Relaxed structures: P-6m2 WN(0001) on Pm-3n Nb3Au(110)

11 cells of WN(0001) on 2 of Nb3Au(110), with [41-50] along [1-10]; the film is strained by +2.9% and −3.5% in the plane and +0.3% along its normal. The learned potential PET-MAD placed the film on the substrate, for up to three pairs of terminations. DFT then relaxed up to 6 Å on each side of the interface, with the rest of the substrate held and the rest of the film rigid, and the same atoms of each slab alone.

The interface (16 Au, 44 N, 48 Nb and 44 W atoms), relaxed in r2SCAN+rVV10:
152
Lattice="0 7.3587 0 -10.4067 0 0 0 0 38.4" pbc="T T F"
Nb -7.797 1.033 6.609
Nb -2.594 1.033 6.609
Nb -10.396 2.635 6.608
Nb -5.193 2.635 6.608
Au -7.8 3.74 7.273
Au -2.597 3.74 7.273
Au -10.402 7.292 7.274
Au -5.199 7.292 7.274
Nb -10.403 4.543 8.184
Nb -5.199 4.543 8.184
Nb -7.803 6.494 8.182
Nb -2.599 6.494 8.182
Nb -9.101 1.84 9.125
Nb -6.498 1.84 9.122
Nb -3.898 1.84 9.125
Nb -1.295 1.84 9.122
Nb -7.8 4.645 9.973
Nb -2.597 4.645 9.973
Nb -5.202 6.391 9.978
Nb 0.001 6.391 9.978
Au -7.804 0 10.935
Au -2.601 0 10.935
Au -10.403 3.677 10.936
Au -5.2 3.677 10.936
Nb -5.203 0.92 11.844
Nb 0 0.92 11.844
Nb -7.805 2.76 11.844
Nb -2.602 2.76 11.844
Nb -9.106 5.519 12.764
Nb -6.504 5.519 12.764
Nb -3.902 5.519 12.764
Nb -1.301 5.519 12.764
Nb -7.805 0.92 13.684
Nb -2.602 0.92 13.684
Nb -5.203 2.76 13.684
Nb 0 2.76 13.684
Au -5.203 0 14.604
Au 0 0 14.604
Au -7.805 3.679 14.604
Au -2.602 3.679 14.604
Nb -10.393 4.61 15.531
Nb -5.202 4.63 15.473
Nb -7.803 6.434 15.537
Nb -2.598 6.421 15.53
Nb -3.882 1.801 16.4
Nb -6.513 1.83 16.461
Nb -9.128 1.871 16.509
Nb -1.279 1.871 16.456
Nb -7.794 4.505 17.335
Nb -5.206 6.526 17.349
Nb -2.576 4.522 17.381
Nb -10.394 6.575 17.367
Au -7.777 0.053 18.247
Au -2.612 0.122 18.227
Au -5.101 3.598 18.15
Au -0.051 3.614 18.302
Nb -5.354 1.114 19.475
Nb -7.912 2.633 19.545
Nb -2.515 2.703 19.53
Nb -10.273 1.026 19.643
Nb -9.167 5.516 19.74
Nb -6.549 5.207 19.767
Nb -3.938 5.617 19.849
Nb -1.326 5.703 19.88
W -7.389 0.122 21.056
W -1.629 1.345 21.927
W -3.55 3.416 21.928
W -0.625 3.978 21.899
W -4.522 0.692 21.982
W -6.385 2.698 21.99
W -9.156 1.967 22.061
W -8.23 4.697 22.097
W -10.121 6.694 22.086
W -5.493 5.471 22.179
W -2.603 6.059 22.2
N -1.935 2.964 23.422
N -0.051 0.96 23.488
N -4.759 2.302 23.494
N -9.491 3.621 23.526
N -0.959 5.607 23.521
N -2.861 0.313 23.577
N -7.572 1.637 23.56
N -6.659 4.314 23.554
N -3.827 4.959 23.552
N -8.559 6.291 23.624
N -5.667 7.01 23.653
W -7.282 0.06 24.871
W -4.433 0.737 24.918
W -1.606 1.407 24.888
W -9.165 2.054 24.907
W -6.345 2.721 24.904
W -3.499 3.382 24.888
W -0.679 4.033 24.87
W -8.258 4.719 24.937
W -2.554 6.062 24.949
W -10.129 6.73 24.924
W -5.374 5.416 24.962
N -0.039 0.957 26.347
N -6.66 4.304 26.349
N -2.865 0.293 26.368
N -7.612 1.626 26.351
N -4.769 2.3 26.362
N -1.934 2.966 26.365
N -9.512 3.627 26.353
N -3.808 4.973 26.364
N -0.99 5.629 26.353
N -8.562 6.309 26.378
N -5.713 6.985 26.384
W -7.304 0.036 27.793
W -4.466 0.705 27.793
W -1.628 1.374 27.793
W -9.196 2.043 27.793
W -6.358 2.712 27.793
W -3.52 3.381 27.793
W -0.682 4.05 27.793
W -8.25 4.719 27.793
W -5.412 5.388 27.793
W -2.574 6.056 27.793
W -10.142 6.726 27.793
N -2.874 0.294 29.161
N -0.036 0.963 29.161
N -7.604 1.632 29.161
N -4.766 2.301 29.161
N -1.928 2.97 29.161
N -9.496 3.639 29.161
N -6.658 4.308 29.161
N -3.82 4.977 29.161
N -0.982 5.646 29.161
N -8.55 6.315 29.161
N -5.712 6.984 29.161
W -7.259 0.11 30.701
W -4.421 0.779 30.701
W -1.583 1.448 30.701
W -9.151 2.117 30.701
W -6.313 2.786 30.701
W -3.475 3.455 30.701
W -0.637 4.124 30.701
W -8.205 4.793 30.701
W -5.367 5.462 30.701
W -2.529 6.131 30.701
W -10.097 6.8 30.701
N -2.828 0.386 31.826
N -10.396 1.055 31.826
N -7.558 1.724 31.826
N -4.72 2.393 31.826
N -1.882 3.062 31.826
N -9.45 3.731 31.826
N -6.612 4.4 31.826
N -3.774 5.069 31.826
N -0.936 5.738 31.826
N -8.504 6.407 31.826
N -5.666 7.076 31.826

The strained slab of P-6m2 WN(0001) alone (44 N and 44 W atoms), relaxed in r2SCAN+rVV10:
88
Lattice="0 7.3587 0 -10.4067 0 0 0 0 23.04" pbc="T T F"
W -7.308 0.02 6.629
W -4.47 0.689 6.629
W -1.632 1.358 6.629
W -9.2 2.027 6.629
W -6.362 2.696 6.629
W -3.524 3.365 6.629
W -0.686 4.034 6.629
W -8.254 4.703 6.629
W -5.416 5.372 6.629
W -2.578 6.041 6.629
W -10.146 6.71 6.629
N -2.86 0.323 8.053
N -0.022 0.992 8.053
N -7.59 1.661 8.053
N -4.752 2.33 8.053
N -1.914 2.999 8.053
N -9.483 3.668 8.053
N -6.644 4.337 8.053
N -3.806 5.006 8.053
N -0.968 5.675 8.053
N -8.536 6.344 8.053
N -5.698 7.013 8.053
W -7.274 0.057 9.457
W -4.436 0.726 9.457
W -1.598 1.395 9.457
W -9.166 2.064 9.457
W -6.328 2.733 9.457
W -3.49 3.402 9.457
W -0.652 4.071 9.457
W -8.22 4.74 9.457
W -5.382 5.409 9.457
W -2.544 6.078 9.457
W -10.112 6.747 9.457
N -2.881 0.288 10.919
N -0.043 0.957 10.919
N -7.611 1.626 10.919
N -4.773 2.295 10.919
N -1.935 2.964 10.919
N -9.504 3.633 10.919
N -6.665 4.301 10.919
N -3.827 4.97 10.919
N -0.989 5.639 10.919
N -8.557 6.309 10.919
N -5.719 6.977 10.919
W -7.317 0.032 12.346
W -4.479 0.701 12.346
W -1.64 1.369 12.346
W -9.209 2.038 12.346
W -6.371 2.707 12.346
W -3.533 3.376 12.346
W -0.694 4.045 12.346
W -8.263 4.714 12.346
W -5.425 5.383 12.346
W -2.587 6.052 12.346
W -10.155 6.721 12.346
N -2.887 0.29 13.713
N -0.049 0.959 13.713
N -7.617 1.627 13.713
N -4.779 2.296 13.713
N -1.941 2.966 13.713
N -9.509 3.634 13.713
N -6.671 4.303 13.713
N -3.833 4.972 13.713
N -0.995 5.641 13.713
N -8.563 6.31 13.713
N -5.725 6.979 13.713
W -7.272 0.106 15.254
W -4.434 0.775 15.254
W -1.595 1.444 15.254
W -9.164 2.113 15.254
W -6.326 2.782 15.254
W -3.487 3.451 15.254
W -0.649 4.12 15.254
W -8.218 4.789 15.254
W -5.38 5.458 15.254
W -2.541 6.127 15.254
W -10.11 6.796 15.254
N -2.84 0.382 16.379
N -0.002 1.051 16.379
N -7.571 1.72 16.379
N -4.733 2.389 16.379
N -1.894 3.058 16.379
N -9.463 3.727 16.379
N -6.625 4.396 16.379
N -3.787 5.065 16.379
N -0.948 5.734 16.379
N -8.517 6.403 16.379
N -5.679 7.072 16.379

The interface (16 Au, 44 N, 48 Nb and 44 W atoms), relaxed in r2SCAN+rVV10:
152
Lattice="0 7.3587 0 -10.4067 0 0 0 0 40.32" pbc="T T F"
Au -5.206 7.283 7.291
Au -0.003 7.283 7.291
Nb -10.399 4.441 8.133
Nb -5.196 4.441 8.133
Nb -7.805 6.588 8.092
Nb -2.602 6.588 8.092
Nb -9.109 1.841 9.061
Nb -6.503 1.847 9.058
Nb -3.906 1.841 9.061
Nb -1.3 1.847 9.058
Nb -7.804 4.619 9.675
Nb -2.601 4.619 9.675
Nb -5.205 6.332 9.853
Nb -0.002 6.332 9.853
Au -7.806 7.32 10.84
Au -2.603 7.32 10.84
Au -5.203 3.682 10.85
Au 0 3.682 10.85
Nb -5.205 0.894 11.691
Nb -0.002 0.894 11.691
Nb -7.807 2.794 11.658
Nb -2.604 2.794 11.658
Nb -9.106 5.519 12.635
Nb -6.504 5.519 12.635
Nb -3.902 5.519 12.635
Nb -1.301 5.519 12.635
Nb -7.805 0.92 13.555
Nb -2.602 0.92 13.555
Nb -5.203 2.76 13.555
Nb 0 2.76 13.555
Au -5.203 0 14.474
Au 0 0 14.474
Au -7.805 3.679 14.474
Au -2.602 3.679 14.474
Nb -5.203 4.599 15.394
Nb 0 4.599 15.394
Nb -7.805 6.439 15.394
Nb -2.602 6.439 15.394
Nb -6.512 1.81 16.314
Nb -1.322 1.842 16.285
Nb -9.126 1.873 16.327
Nb -3.919 1.861 16.282
Nb -7.822 4.613 17.229
Nb -2.657 4.651 17.232
Nb -5.23 6.493 17.252
Nb -0.029 6.478 17.279
Au -5.232 3.712 18.196
Au -0.054 3.799 18.178
Au -7.861 7.285 18.152
Au -2.647 7.33 18.152
Nb -2.644 2.681 18.84
Nb -7.86 2.686 18.873
Nb -0.016 0.982 19.08
Nb -5.255 0.859 19.183
Nb -6.527 5.601 20.084
Nb -3.974 5.67 20.157
Nb -1.25 5.838 20.228
Nb -9.182 5.641 20.285
Nb -7.911 0.805 20.909
Nb -2.609 1.012 20.936
Nb -5.166 2.699 20.932
Nb -10.335 2.871 20.912
Au -2.479 3.704 21.281
Au -7.65 3.579 21.409
W -10.397 0.325 22.041
W -5.284 7.11 22.036
W -0.444 5.219 23.114
W -8.069 6.155 23.12
W -5.892 4.511 23.167
W -7.018 1.355 23.342
W -2.388 7.263 23.302
W -4.222 1.99 23.362
W -1.362 2.49 23.374
W -9.165 3.205 23.428
W -3.431 4.819 23.367
N -9.281 4.983 24.572
N -8.29 0.212 24.791
N -5.466 0.906 24.846
N -2.659 1.513 24.794
N -10.236 2.147 24.85
N -4.57 3.61 24.796
N -1.707 4.216 24.787
N -7.394 2.896 24.882
N -6.427 5.562 24.865
N -3.574 6.235 24.916
N -0.793 6.866 24.854
W -9.897 0.596 26.103
W -0.45 5.317 26.135
W -8.022 5.985 26.119
W -5.176 6.665 26.142
W -7.072 1.301 26.18
W -4.251 1.979 26.184
W -1.382 2.646 26.179
W -8.988 3.315 26.153
W -6.146 3.982 26.157
W -3.27 4.634 26.187
W -2.326 7.306 26.19
N -8.334 0.189 27.587
N -5.493 0.876 27.594
N -2.65 1.543 27.602
N -10.221 2.203 27.602
N -7.399 2.878 27.627
N -4.548 3.552 27.604
N -1.692 4.217 27.621
N -9.274 4.879 27.584
N -6.449 5.556 27.612
N -3.591 6.218 27.617
N -0.75 6.893 27.623
W -9.917 0.618 29.039
W -7.079 1.286 29.039
W -4.241 1.956 29.039
W -1.402 2.624 29.039
W -8.971 3.293 29.039
W -6.133 3.962 29.039
W -3.295 4.631 29.039
W -0.456 5.3 29.039
W -8.025 5.969 29.039
W -5.187 6.638 29.039
W -2.349 7.307 29.039
N -8.325 0.207 30.407
N -5.487 0.876 30.407
N -2.649 1.545 30.407
N -10.217 2.214 30.407
N -7.379 2.883 30.407
N -4.541 3.551 30.407
N -1.703 4.221 30.407
N -9.271 4.889 30.407
N -6.433 5.558 30.407
N -3.595 6.227 30.407
N -0.757 6.896 30.407
W -2.303 0.023 31.947
W -9.872 0.692 31.947
W -7.034 1.361 31.947
W -4.196 2.03 31.947
W -1.357 2.699 31.947
W -8.926 3.368 31.947
W -6.088 4.037 31.947
W -3.249 4.706 31.947
W -0.411 5.375 31.947
W -7.98 6.044 31.947
W -5.141 6.713 31.947
N -8.279 0.299 33.073
N -5.441 0.968 33.073
N -2.602 1.637 33.073
N -10.171 2.306 33.073
N -7.333 2.975 33.073
N -4.495 3.644 33.073
N -1.656 4.313 33.073
N -9.225 4.982 33.073
N -6.387 5.651 33.073
N -3.549 6.32 33.073
N -0.71 6.989 33.073

The interface (16 Au, 44 N, 48 Nb and 44 W atoms), relaxed in r2SCAN+rVV10:
152
Lattice="0 7.3587 0 -10.4067 0 0 0 0 38.4" pbc="T T F"
Nb -7.797 1.033 6.944
Nb -2.594 1.033 6.944
Nb -10.396 2.635 6.943
Nb -5.193 2.635 6.943
Au -7.8 3.74 7.607
Au -2.597 3.74 7.607
Au -10.402 7.292 7.609
Au -5.199 7.292 7.609
Nb -10.403 4.543 8.519
Nb -5.199 4.543 8.519
Nb -7.803 6.494 8.517
Nb -2.599 6.494 8.517
Nb -9.101 1.84 9.46
Nb -6.498 1.84 9.457
Nb -3.898 1.84 9.46
Nb -1.295 1.84 9.457
Nb -7.8 4.645 10.308
Nb -2.597 4.645 10.308
Nb -5.202 6.391 10.312
Nb 0.001 6.391 10.312
Au -7.804 0 11.27
Au -2.601 0 11.27
Au -10.403 3.677 11.271
Au -5.2 3.677 11.271
Nb -5.203 0.92 12.179
Nb 0 0.92 12.179
Nb -7.805 2.76 12.179
Nb -2.602 2.76 12.179
Nb -9.106 5.519 13.099
Nb -6.504 5.519 13.099
Nb -3.902 5.519 13.099
Nb -1.301 5.519 13.099
Nb -7.805 0.92 14.019
Nb -2.602 0.92 14.019
Nb -5.203 2.76 14.019
Nb 0 2.76 14.019
Au -5.203 0 14.938
Au 0 0 14.938
Au -7.805 3.679 14.938
Au -2.602 3.679 14.938
Nb -0.015 4.609 15.832
Nb -5.214 4.606 15.854
Nb -7.827 6.442 15.863
Nb -2.607 6.441 15.876
Nb -3.909 1.877 16.722
Nb -6.537 1.747 16.801
Nb -1.292 1.825 16.774
Nb -9.125 1.86 16.821
Nb -7.788 4.42 17.728
Nb -2.584 4.553 17.742
Nb -10.402 6.528 17.744
Nb -5.237 6.601 17.741
Au -7.881 0.033 18.642
Au -2.676 0.196 18.568
Au -5.192 3.467 18.563
Au -0.04 3.615 18.581
Nb -7.788 2.512 19.817
Nb -5.141 0.979 19.899
Nb -0.118 1.115 19.893
Nb -2.492 2.837 19.9
Nb -6.512 5.41 20.007
Nb -3.989 5.439 20.011
Nb -9.038 5.336 20.117
Nb -1.311 5.81 20.124
N -6.501 1.573 21.532
N -3.665 2.158 21.572
N -0.862 2.758 21.614
N -8.395 3.572 21.603
N -2.679 4.823 21.631
N -4.582 6.88 21.585
N -1.7 0.101 21.655
N -9.364 0.817 21.652
N -5.533 4.257 21.668
N -7.482 6.185 21.717
N -10.319 5.521 21.767
W -3.33 0.588 22.871
W -0.518 1.239 22.945
W -8.09 1.936 22.853
W -5.242 2.63 22.852
W -2.416 3.239 22.914
W -10.009 3.889 22.914
W -4.298 5.293 22.934
W -6.194 7.319 22.857
W -7.132 4.61 22.973
W -1.465 5.933 23.004
W -9.03 6.628 22.96
N -6.503 1.508 24.27
N -3.675 2.157 24.298
N -0.846 2.82 24.334
N -8.406 3.475 24.301
N -5.534 4.179 24.345
N -2.735 4.821 24.349
N -4.613 6.871 24.31
N -1.78 0.156 24.364
N -9.321 0.846 24.358
N -10.282 5.494 24.393
N -7.425 6.201 24.373
W -3.348 0.602 25.791
W -0.497 1.279 25.823
W -8.037 1.956 25.792
W -5.238 2.586 25.781
W -2.385 3.283 25.825
W -9.948 3.932 25.811
W -7.116 4.607 25.822
W -4.264 5.301 25.813
W -1.447 5.945 25.842
W -9.002 6.628 25.82
W -6.153 7.322 25.785
N -1.734 0.196 27.25
N -9.303 0.865 27.25
N -6.465 1.534 27.25
N -3.626 2.203 27.25
N -0.788 2.872 27.25
N -8.357 3.541 27.25
N -5.518 4.21 27.25
N -2.68 4.878 27.25
N -10.249 5.548 27.25
N -7.411 6.216 27.25
N -4.572 6.885 27.25
W -3.306 0.631 28.703
W -0.468 1.3 28.703
W -8.036 1.969 28.703
W -5.198 2.638 28.703
W -2.36 3.306 28.703
W -9.928 3.975 28.703
W -7.09 4.644 28.703
W -4.252 5.313 28.703
W -1.414 5.982 28.703
W -8.982 6.651 28.703
W -6.144 7.32 28.703
N -1.726 0.206 30.081
N -9.295 0.875 30.081
N -6.457 1.544 30.081
N -3.618 2.212 30.081
N -0.78 2.881 30.081
N -8.349 3.55 30.081
N -5.511 4.219 30.081
N -2.672 4.888 30.081
N -10.241 5.557 30.081
N -7.403 6.226 30.081
N -4.564 6.895 30.081
W -3.319 0.611 31.51
W -0.481 1.28 31.51
W -8.05 1.949 31.51
W -5.212 2.618 31.51
W -2.373 3.287 31.51
W -9.942 3.956 31.51
W -7.104 4.625 31.51
W -4.265 5.294 31.51
W -1.427 5.963 31.51
W -8.996 6.632 31.51
W -6.157 7.301 31.51

The strained slab of P-6m2 WN(0001) alone (44 N and 44 W atoms), relaxed in r2SCAN+rVV10:
88
Lattice="0 7.3587 0 -10.4067 0 0 0 0 23.04" pbc="T T F"
N -1.727 0.171 6.653
N -9.296 0.84 6.653
N -6.457 1.509 6.653
N -3.619 2.178 6.653
N -0.781 2.847 6.653
N -8.35 3.516 6.653
N -5.511 4.185 6.653
N -2.673 4.854 6.653
N -10.242 5.523 6.653
N -7.404 6.192 6.653
N -4.565 6.861 6.653
W -3.335 0.573 7.772
W -0.497 1.242 7.772
W -8.066 1.911 7.772
W -5.228 2.579 7.772
W -2.389 3.248 7.772
W -9.958 3.917 7.772
W -7.12 4.586 7.772
W -4.281 5.255 7.772
W -1.443 5.924 7.773
W -9.012 6.593 7.772
W -6.174 7.262 7.772
N -1.78 0.113 9.303
N -9.348 0.782 9.303
N -6.51 1.451 9.303
N -3.672 2.12 9.303
N -0.834 2.789 9.303
N -8.402 3.458 9.303
N -5.564 4.127 9.303
N -2.726 4.796 9.303
N -10.294 5.465 9.303
N -7.456 6.134 9.303
N -4.618 6.803 9.303
W -3.356 0.556 10.689
W -0.518 1.225 10.689
W -8.086 1.894 10.689
W -5.248 2.562 10.689
W -2.41 3.232 10.689
W -9.979 3.9 10.689
W -7.14 4.569 10.689
W -4.302 5.238 10.689
W -1.464 5.907 10.689
W -9.033 6.576 10.689
W -6.194 7.245 10.689
N -1.76 0.143 12.12
N -9.329 0.812 12.12
N -6.491 1.481 12.12
N -3.652 2.15 12.12
N -0.814 2.819 12.12
N -8.383 3.488 12.12
N -5.545 4.157 12.12
N -2.707 4.826 12.12
N -10.275 5.495 12.12
N -7.437 6.164 12.12
N -4.599 6.833 12.12
W -3.332 0.578 13.573
W -0.494 1.247 13.573
W -8.062 1.916 13.573
W -5.224 2.585 13.573
W -2.386 3.254 13.573
W -9.954 3.923 13.573
W -7.116 4.592 13.573
W -4.278 5.261 13.573
W -1.44 5.93 13.573
W -9.008 6.599 13.573
W -6.17 7.268 13.573
N -1.752 0.153 14.951
N -9.321 0.822 14.951
N -6.483 1.491 14.951
N -3.645 2.16 14.951
N -0.806 2.829 14.951
N -8.375 3.498 14.951
N -5.537 4.167 14.951
N -2.699 4.836 14.951
N -10.267 5.505 14.951
N -7.429 6.174 14.951
N -4.591 6.843 14.951
W -3.345 0.559 16.379
W -0.507 1.228 16.379
W -8.076 1.897 16.379
W -5.238 2.566 16.379
W -2.4 3.235 16.379
W -9.968 3.904 16.379
W -7.13 4.572 16.379
W -4.292 5.241 16.379
W -1.453 5.91 16.379
W -9.022 6.579 16.379
W -6.184 7.248 16.379
